Relaxed structures: FeSi

In FeSi, one Si atom in 16 was replaced by As or Sb. All runs used one cell of 32 atoms, in which the atoms and the lattice relaxed.

FeSi (Pm-3m), relaxed in r2SCAN+SOC:
{"group": "Pm-3m", "cell": {"a": 2.727}, "sites": [["Fe", "1a", 0, 0, 0], ["Si", "1b", 0.5, 0.5, 0.5]]}

As substituting for Si in FeSi (Pm-3m), 1 in 16, relaxed in r2SCAN:
{"group": "Fm-3m", "cell": {"a": 10.966}, "sites": [["As", "4b", 0, 0, 0.5], ["Fe", "32f", 0.1249, 0.1249, 0.1249], ["Fe", "32f", 0.1259, 0.1259, 0.3741], ["Si", "4a", 0, 0, 0], ["Si", "8c", 0.25, 0.25, 0.25], ["Si", "24d", 0, 0.25, 0.25], ["Si", "24e", 0, 0, 0.246]]}

As substituting for Si in FeSi (Pm-3m), 1 in 16, relaxed in PBEsol:
{"group": "Fm-3m", "cell": {"a": 10.979}, "sites": [["As", "4b", 0, 0, 0.5], ["Fe", "32f", 0.125, 0.125, 0.125], ["Fe", "32f", 0.1258, 0.1258, 0.3742], ["Si", "4a", 0, 0, 0], ["Si", "8c", 0.25, 0.25, 0.25], ["Si", "24d", 0, 0.25, 0.25], ["Si", "24e", 0, 0, 0.2463]]}

As substituting for Si in FeSi (Pm-3m), 1 in 16, relaxed in r2SCAN+SOC:
{"group": "Fm-3m", "cell": {"a": 10.966}, "sites": [["As", "4b", 0, 0, 0.5], ["Fe", "32f", 0.1249, 0.1249, 0.1249], ["Fe", "32f", 0.1259, 0.1259, 0.3741], ["Si", "4a", 0, 0, 0], ["Si", "8c", 0.25, 0.25, 0.25], ["Si", "24d", 0, 0.25, 0.25], ["Si", "24e", 0, 0, 0.246]]}

As substituting for Si in FeSi (Pm-3m), 1 in 16, relaxed in HSE06:
{"group": "Fm-3m", "cell": {"a": 10.904}, "sites": [["As", "4b", 0, 0, 0.5], ["Fe", "32f", 0.1249, 0.1249, 0.1249], ["Fe", "32f", 0.1262, 0.1262, 0.3738], ["Si", "4a", 0, 0, 0], ["Si", "8c", 0.25, 0.25, 0.25], ["Si", "24d", 0, 0.25, 0.25], ["Si", "24e", 0, 0, 0.2461]]}

Sb substituting for Si in FeSi (Pm-3m), 1 in 16, relaxed in r2SCAN:
{"group": "Fm-3m", "cell": {"a": 11.025}, "sites": [["Fe", "32f", 0.1246, 0.1246, 0.1246], ["Fe", "32f", 0.1283, 0.1283, 0.3717], ["Sb", "4b", 0, 0, 0.5], ["Si", "4a", 0, 0, 0], ["Si", "8c", 0.25, 0.25, 0.25], ["Si", "24d", 0, 0.25, 0.25], ["Si", "24e", 0, 0, 0.2438]]}

Sb substituting for Si in FeSi (Pm-3m), 1 in 16, relaxed in PBEsol:
{"group": "Fm-3m", "cell": {"a": 11.042}, "sites": [["Fe", "32f", 0.1246, 0.1246, 0.1246], ["Fe", "32f", 0.1283, 0.1283, 0.3717], ["Sb", "4b", 0, 0, 0.5], ["Si", "4a", 0, 0, 0], ["Si", "8c", 0.25, 0.25, 0.25], ["Si", "24d", 0, 0.25, 0.25], ["Si", "24e", 0, 0, 0.2438]]}

Sb substituting for Si in FeSi (Pm-3m), 1 in 16, relaxed in r2SCAN+SOC:
{"group": "Fm-3m", "cell": {"a": 11.025}, "sites": [["Fe", "32f", 0.1246, 0.1246, 0.1246], ["Fe", "32f", 0.1282, 0.1282, 0.3718], ["Sb", "4b", 0, 0, 0.5], ["Si", "4a", 0, 0, 0], ["Si", "8c", 0.25, 0.25, 0.25], ["Si", "24d", 0, 0.25, 0.25], ["Si", "24e", 0, 0, 0.2437]]}

Sb substituting for Si in FeSi (Pm-3m), 1 in 16, relaxed in HSE06:
{"group": "Fm-3m", "cell": {"a": 10.977}, "sites": [["Fe", "32f", 0.1246, 0.1246, 0.1246], ["Fe", "32f", 0.1282, 0.1282, 0.3718], ["Sb", "4b", 0, 0, 0.5], ["Si", "4a", 0, 0, 0], ["Si", "8c", 0.25, 0.25, 0.25], ["Si", "24d", 0, 0.25, 0.25], ["Si", "24e", 0, 0, 0.2434]]}
